Relaxed structures: amorphous Si68Ca32 oxynitride with 60% N

A learned potential made each cell by melting and quenching, and DFT then relaxed it at 0 K.

A cell of the glass, with its volume free (Ca14N34O23Si30), relaxed in r2SCAN+rVV10:
101
Lattice="10.8181 0 0 0 10.8181 0 0 0 10.8181" pbc="T T T"
Si 1.529 8.082 0.092
N 7.791 4.708 0.171
N 0.644 9.528 0.241
N 9.259 2.085 0.274
N 10.426 4.585 0.668
Si 8.078 0.705 0.759
N 1.498 2.474 0.782
O 2.982 8.369 0.834
Si 3.715 9.892 0.881
N 6.842 2.031 1.013
O 0.916 6.913 1.114
Si 5.048 5.117 1.242
Ca 8.77 8.726 1.473
O 5.071 9.212 1.501
O 4.639 3.518 1.615
O 3.869 6.128 1.633
Si 0.849 10.167 1.803
N 2.564 10.486 2.023
Ca 2.224 4.81 2.1
O 8.158 0.068 2.289
Si 5.653 2.324 2.282
Si 1.051 2.107 2.381
Si 10.096 4.563 2.365
N 6.272 5.505 2.399
N 4.767 0.986 2.576
N 0.223 0.67 2.658
O 8.59 3.936 2.663
Si 0.46 7.276 2.654
O 0.142 8.872 2.763
N 9.963 6.223 3.001
N 0.336 3.472 3.072
Ca 3.533 8.051 3.07
Ca 9.144 1.827 3.159
O 7.215 8.075 3.228
Ca 6.225 10.075 3.196
Si 3.33 0.527 3.277
Si 7.196 4.425 3.338
O 2.4 2.017 3.551
O 1.716 6.885 3.568
Si 6.476 6.731 3.659
N 6.33 3.008 3.806
N 3.114 4.534 4.475
N 7.6 5.628 4.518
Si 9.258 6.085 4.64
N 5.01 6.911 4.557
N 3.183 10.398 4.658
Si 2.766 2.943 5.021
O 10.021 4.625 4.983
Si 4.429 5.409 5.052
O 9.753 1.852 5.287
Ca 0.742 0.154 5.395
Si 5.613 2.93 5.544
Ca 1.287 5.815 5.46
O 5.791 10.478 5.485
N 4.131 2.013 5.564
Si 10.461 3.223 5.731
Si 4.234 0.209 5.862
N 9.632 7.055 5.89
Ca 8.011 0.38 5.986
O 9.774 9.825 6.003
N 1.353 2.985 6.09
N 5.292 4.532 6.167
N 6.83 2.354 6.536
Ca 5.013 8.362 6.706
Si 9.816 8.436 6.818
Ca 7.656 4.727 6.877
O 3.052 6.986 6.94
O 9.808 3.742 7.16
O 0.601 8.298 7.411
N 3.824 10.373 7.376
O 1.025 0.882 7.626
N 1.161 5.511 7.763
Si 1.504 2.377 7.904
Si 1.698 7.107 7.946
N 8.605 8.626 8.147
O 7.772 0.578 8.199
Si 6.736 1.917 8.152
Ca 3.642 4.878 8.153
Si 10.734 4.554 8.292
O 2.972 2.777 8.439
N 6.969 6.218 8.599
O 5.385 1.293 8.839
N 5.971 9.334 8.791
Si 4.749 10.55 8.795
Ca 1.714 10.054 8.853
O 9.581 5.408 9.05
Si 7.578 9.91 9.006
N 0.452 3.172 9.121
Si 8.213 7.249 9.082
N 7.124 3.253 9.158
N 2.196 7.609 9.445
Si 6.649 4.927 9.69
N 3.734 10.583 10.179
N 5.096 5.149 10.333
Ca 4.75 7.638 10.356
Ca 3.725 2.13 10.52
N 8.825 7.182 10.638
N 7.993 10.209 10.595
Si 9.232 5.553 10.698
Si 0.054 2.939 10.781
Si 7.818 3.023 10.783

A cell of the glass, with its volume free (Ca14N34O23Si30), relaxed in r2SCAN+rVV10:
101
Lattice="10.8739 0 0 0 10.8739 0 0 0 10.8739" pbc="T T T"
Ca 3.012 1.271 0.041
O 6.918 9.002 0.048
N 5.413 0.779 0.112
O 0.891 4.041 0.311
Ca 8.444 10.625 0.317
Si 10.205 4.707 0.556
N 2.77 5.812 0.968
Si 4.408 6.322 1.066
N 7.631 2.056 1.292
O 5.108 3.179 1.408
N 4.87 7.921 1.417
Si 6.541 8.18 1.408
Si 5.923 1.654 1.539
O 7.499 6.907 1.524
Ca 1.08 7.555 1.457
O 3.057 10.314 1.487
Ca 0.16 2.244 1.75
Ca 7.183 4.758 1.969
N 9.501 9.064 2.015
O 2.462 1.986 2.104
N 9.653 4.389 2.108
O 4.88 5.514 2.519
N 0.643 0.217 2.591
Si 2.28 0.406 2.581
O 6.9 9.339 2.631
Ca 3.065 3.967 2.944
N 5.533 1.096 3.085
Ca 4.582 9.515 3.127
Si 10.709 9.755 3.077
Si 8.418 9.124 3.344
O 0.811 8.488 3.519
Si 9.936 4.486 3.773
O 3.168 0.204 3.98
O 6.88 6.009 3.986
Si 5.268 6.137 3.951
O 0.593 4.047 4.097
O 9.566 6.02 4.336
O 4.378 7.53 4.295
N 9.481 10.223 4.298
Si 4.406 1.29 4.356
Ca 7.432 1.327 4.519
O 7.902 8.132 4.532
O 8.833 3.574 4.708
N 3.634 2.684 4.906
Si 8.152 6.594 5.04
N 4.418 5.31 5.14
N 6.285 3.183 5.43
Ca 0.325 7.565 5.517
O 5.28 0.521 5.617
Si 4.702 3.713 5.806
Si 3.821 6.788 5.776
N 0.758 0.625 5.921
Ca 1.399 2.889 5.887
Si 10.089 10.773 5.871
Si 7.676 3.864 5.999
N 7.617 5.528 6.335
N 2.345 6.936 6.512
O 9.087 7.355 6.45
N 8.654 0.541 6.595
O 4.941 7.562 6.734
O 10.351 9.385 6.811
N 3.317 10.204 7.028
Si 1.856 0.235 7.175
Si 4.828 0.203 7.192
N 4.151 4.051 7.387
N 8.245 3.277 7.51
Si 8.612 6.233 7.532
Ca 7.847 9.221 7.533
Si 4.281 8.812 7.675
Si 8.685 1.625 7.861
N 5.645 9.804 7.988
N 2.163 1.862 8.081
N 9.975 5.367 8.167
Si 2.267 7.08 8.236
N 4.812 1.502 8.316
N 10.283 2.25 8.36
Si 3.616 2.833 8.372
Ca 5.57 5.837 8.43
Si 10.781 9.293 8.43
Si 9.499 3.777 8.598
O 7.682 6.93 8.645
N 0.642 7.761 8.579
N 0.942 10.614 8.588
N 3.567 7.927 8.929
Si 0.718 1.4 9.048
N 1.787 5.603 9.108
Si 0.192 6.24 9.243
O 9.43 9.372 9.329
N 7.804 1.259 9.36
Si 6.012 1.485 9.538
N 6.307 3.182 9.901
N 3.464 3.512 10.061
N 9.113 3.811 10.327
Si 2.273 4.79 10.546
Ca 4.68 9.429 10.49
O 0.755 1.433 10.635
Si 7.839 2.676 10.583
Ca 8.635 7.568 10.605
Si 5.042 3.907 10.762
N 5.373 5.538 10.798
N 10.487 6.274 10.838

A cell of the glass, with its volume free (Ca14N34O21Si29), relaxed in r2SCAN+rVV10:
98
Lattice="10.6369 0 0 0 10.6369 0 0 0 10.6369" pbc="T T T"
Ca 4.361 0.959 0.111
Si 10.108 3.005 0.125
N 7.091 8.803 0.132
N 9.388 4.611 0.2
N 1.144 7.075 0.189
Ca 5.709 5.715 0.378
Si 2.757 7.277 0.422
Si 8.301 7.656 0.36
O 1.013 2.85 0.656
O 3.556 5.942 0.723
N 3.525 8.742 0.701
O 9.692 8.497 0.799
N 9.13 1.994 1.094
Ca 3.057 3.745 1.063
O 6.922 4.235 1.486
N 8.123 6.625 1.684
O 6.513 1.434 1.825
Si 8.339 4.918 1.781
N 0.714 10.418 1.887
O 3.895 1.904 2.101
Si 9.911 9.525 2.062
Si 8.142 1.255 2.211
Ca 10.629 6.455 2.242
Si 3.932 8.948 2.339
N 8.498 10.281 2.505
Ca 6.865 8.686 2.57
O 4.821 7.501 2.733
N 5.01 10.143 2.749
Si 5.15 1.197 2.827
Ca 0.526 2.247 2.756
O 1.866 3.985 3.052
N 9.279 4.415 3.149
Si 1.196 9.963 3.454
N 2.661 9.057 3.576
O 1.828 6.516 3.717
N 10.464 8.736 3.657
O 4.108 5.096 3.771
N 8.221 1.901 3.852
Si 2.448 5.024 4.08
Si 4.869 6.531 4.076
N 5.405 1.692 4.429
O 6.436 6.115 4.362
N 0.854 0.578 4.517
Si 8.953 3.392 4.452
Ca 9.194 0.009 4.693
Si 2.447 7.747 4.681
O 9.128 6.801 5.023
Si 6.942 1.862 5.052
N 6.964 8.586 5.07
Ca 4.732 9.864 5.18
O 10.402 2.908 5.288
Si 7.481 6.975 5.291
N 3.987 7.343 5.278
Si 10.197 8.067 5.268
Ca 3.865 3.013 5.608
N 7.648 3.386 5.687
O 2.339 4.754 5.652
Si 0.663 1.512 5.89
N 1.225 8.062 5.873
N 6.941 0.435 6.322
N 9.24 9.014 6.425
Si 7.472 9.386 6.453
N 2.072 1.914 6.7
O 7.21 6.449 6.83
N 10.127 0.818 7.001
N 3.206 9.892 7.116
Si 7.446 3.752 7.343
Ca 4.092 6.031 7.272
Si 2.009 8.699 7.375
N 4.671 1.81 7.571
Ca 1.168 3.985 7.553
O 5.866 4.181 7.624
Si 3.063 0.898 7.663
Si 9.955 9.855 7.743
Si 6.252 1.122 7.853
O 8.64 4.623 8.03
N 6.966 8.822 7.987
O 3.325 4.128 8.051
N 7.578 2.248 8.175
Si 9.19 1.532 8.33
Si 7.048 7.149 8.319
N 2.578 7.412 8.414
N 0.597 8.957 8.437
Si 4.636 3.341 8.559
O 0.111 5.969 8.638
O 5.591 6.742 8.911
N 8.901 10.514 8.966
N 10.247 2.514 9.143
Ca 4.572 8.852 9.102
Si 1.02 7.309 9.172
N 6.094 0.282 9.309
O 2.718 0.81 9.26
Si 9.303 5.425 9.308
N 8.314 6.799 9.46
Si 7.353 9.802 9.45
N 4.902 3.264 10.173
Ca 0.775 0.431 10.293
Ca 7.06 2.66 10.587

A cell of the glass, with its volume free (Ca14N34O23Si30), relaxed in r2SCAN+rVV10:
101
Lattice="10.8396 0 0 0 10.8396 0 0 0 10.8396" pbc="T T T"
Si 4.89 0.563 0.323
Si 2.181 2.556 0.325
N 6.193 1.709 0.371
N 3.181 1.14 0.588
Ca 0.643 5.156 0.624
Si 10.058 1.708 0.921
O 2.218 9.472 1.001
N 0.653 2.634 1.054
O 2.966 4.005 1.073
N 0.537 7.505 1.333
O 3.517 7.129 1.401
N 10.138 0.072 1.574
Si 2.129 7.911 1.632
Si 8.64 10.134 1.612
N 8.717 2.565 1.654
O 6.434 7.011 1.65
N 4.697 10.323 1.709
Si 7.228 1.778 1.828
Ca 7.27 4.801 1.789
Si 3.011 10.741 1.759
O 9.497 5.68 1.862
N 8.803 8.453 2.234
Si 10.031 7.16 2.285
N 7.328 0.091 2.39
Si 2.821 4.265 2.718
Si 7.305 7.724 2.808
Si 5.867 10.181 2.947
N 6.313 2.623 2.98
N 1.495 5.223 3.05
N 2.347 0.149 3.282
O 2.71 2.771 3.275
Ca 10.159 3.722 3.264
O 2.185 7.958 3.323
Ca 4.536 7.058 3.396
O 4.211 4.733 3.59
N 6.237 8.709 3.645
O 7.695 6.421 3.75
Ca 0.168 9.949 3.668
O 10.596 7.176 3.877
Si 1.329 6.635 3.952
Si 1.831 1.673 4.053
Si 5.559 1.824 4.174
O 0.256 1.889 4.221
N 5.069 0.207 4.255
Si 3.369 0.001 4.754
Si 4.804 4.174 5.097
N 8.872 4.579 5.328
Si 7.738 5.883 5.322
N 2.611 1.323 5.503
N 6.109 5.208 5.541
N 1.964 6.594 5.515
N 5.235 2.622 5.55
N 2.931 9.468 5.607
N 0.128 10.052 5.929
Ca 6.05 9.105 5.968
O 0.864 4.163 6.122
Si 2.94 7.891 6.212
N 4.512 7.391 6.287
N 3.76 4.668 6.411
N 7.798 7.205 6.411
Si 10.042 4.369 6.531
Si 2.117 5.184 6.486
Ca 0.343 1.454 6.624
Ca 7.275 3.068 6.745
Si 1.582 9.885 6.708
Si 5.05 5.897 6.754
Ca 9.907 8.419 7.063
O 5.241 10.769 7.219
O 10.134 5.77 7.38
Ca 3.777 1.704 7.472
N 9.634 3.012 7.468
N 1.871 8.338 7.55
O 1.923 0.181 7.854
Si 7.177 7.23 8.003
O 2.091 5.649 8.072
N 5.901 5.902 8.237
N 6.66 8.742 8.421
Si 6.028 10.304 8.567
O 9.688 10.009 8.703
N 7.258 0.76 8.776
O 5.246 2.739 8.816
Si 1.707 7.121 8.753
Si 9.84 5.952 8.986
Si 9.345 3.077 9.136
N 8.178 6.324 9.198
N 7.643 3.513 9.29
Si 6.942 5.104 9.421
N 0.148 7.081 9.412
Si 8.719 0.186 9.494
Ca 2.795 9.816 9.472
Si 6.555 2.172 9.584
O 2.367 3.001 9.624
Ca 3.945 4.547 9.651
O 10.096 4.47 9.723
O 2.916 7.437 9.776
N 4.938 10.356 9.861
N 9.593 1.613 10.014
Ca 10.475 9.005 10.627
O 5.991 5.1 10.72
Ca 5.187 7.741 10.697
O 8.279 10.046 10.817

A cell of the glass, with its volume free (Ca14N34O23Si30), relaxed in r2SCAN+rVV10:
101
Lattice="10.771 0 0 0 10.771 0 0 0 10.771" pbc="T T T"
O 2.477 0.553 0.249
Si 2.547 9.68 0.194
O 9.482 2.398 0.305
Ca 4.679 1.642 0.465
Ca 1.167 2.592 0.728
O 4.886 4.176 0.833
Ca 8.476 0.483 0.979
Si 3.516 5.148 1.117
Ca 4.989 8.04 1.212
O 10.456 9.743 1.191
Ca 10.707 5.868 1.337
O 7.242 8.962 1.327
O 8.127 4.512 1.43
N 2.244 8.72 1.558
N 2.3 4.468 2.075
O 4.281 6.164 2.317
Si 0.835 9.248 2.334
O 3.109 1.941 2.563
O 0.408 2.74 2.798
Si 7.232 9.351 2.9
N 1.295 0.005 3.115
N 7.125 0.262 3.114
Si 8.041 4.694 3.06
O 4.231 10.399 3.132
O 9.516 0.77 3.241
Si 3.04 3.481 3.236
Si 2.913 0.515 3.36
O 4.673 3.761 3.388
N 9.439 5.629 3.417
N 0.251 8.057 3.37
Si 0.227 1.323 3.473
O 8.026 3.079 3.607
N 5.793 8.417 3.564
Si 4.98 5.337 3.697
Ca 2.481 7.149 3.742
N 6.684 5.677 3.756
N 8.255 8.2 3.778
Si 8.086 1.377 3.943
Si 9.664 7.236 3.984
Si 6.879 7.335 4.381
Si 4.911 9.572 4.439
Ca 10.636 4.122 4.696
N 2.474 3.51 4.869
O 3.054 0.922 4.954
N 4.076 5.795 5.035
O 3.503 8.893 5.032
N 0.471 1.593 5.151
N 1.286 5.816 5.401
Ca 10.574 9.621 5.525
N 8.454 1.309 5.607
Si 2.048 2.06 5.61
N 5.754 10.252 5.709
Si 2.73 5.029 5.84
N 9.776 7.242 5.78
N 6.882 7.57 6.143
Si 10.049 1.598 6.365
Si 0.577 6.873 6.515
Ca 4.747 1.43 6.597
N 1.424 8.368 6.629
Si 3.043 8.737 6.624
Si 8.491 7.594 6.844
Si 6.668 9.334 6.756
Si 7.969 2.38 6.974
N 9.575 3.1 7
N 6.545 3.252 7.023
Ca 5.282 5.855 7.082
O 2.288 2.111 7.153
N 8.41 9.309 7.15
N 10.512 0.378 7.466
N 2.867 4.915 7.516
O 3.403 10.182 7.533
N 4.086 7.827 7.625
N 0.282 6.267 8.065
Si 9.073 10.599 8.13
N 7.86 1.043 8.25
Ca 0.56 3.963 8.262
O 8.443 6.77 8.291
N 6.084 9.663 8.416
Si 6.041 3.174 8.649
Si 4.435 9.19 8.574
Ca 1.882 0.691 8.7
N 5.206 1.681 8.875
N 4.994 4.486 9.032
Ca 2.177 7.285 9.021
Si 6.434 0.525 9.097
Si 3.267 4.506 9.119
Si 9.84 6.292 9.205
O 2.381 3.186 9.65
O 9.313 9.986 9.688
O 1.203 9.389 9.858
N 7.115 3.699 9.987
N 9.818 4.821 10.054
Ca 7.538 8.127 10.083
N 3.917 9.167 10.156
N 2.985 5.695 10.399
N 9.989 7.48 10.443
Si 5.908 4.864 10.455
Si 10.466 9.057 10.456
O 6.552 0.405 10.696
O 6.196 6.426 10.711
Si 8.671 3.776 10.755
